Relaxed crystal structures

TiV6Cr (Pm-3), relaxed in r2SCAN:
{"group": "Pm-3", "cell": {"a": 4.797}, "sites": [["V", "6f", 0.2459, 0, 0.5], ["Cr", "1a", 0, 0, 0], ["Ti", "1b", 0.5, 0.5, 0.5]]}

CrV2Te4 (C2/m), relaxed in r2SCAN:
{"group": "C2/m", "cell": {"a": 14.236, "b": 3.964, "c": 6.804, "beta": 116.13}, "sites": [["Cr", "2a", 0, 0, 0], ["V", "4i", 0.2592, 0, 0.3004], ["Te", "4i", 0.1125, 0, 0.4521], ["Te", "4i", 0.3618, 0, 0.0187]]}
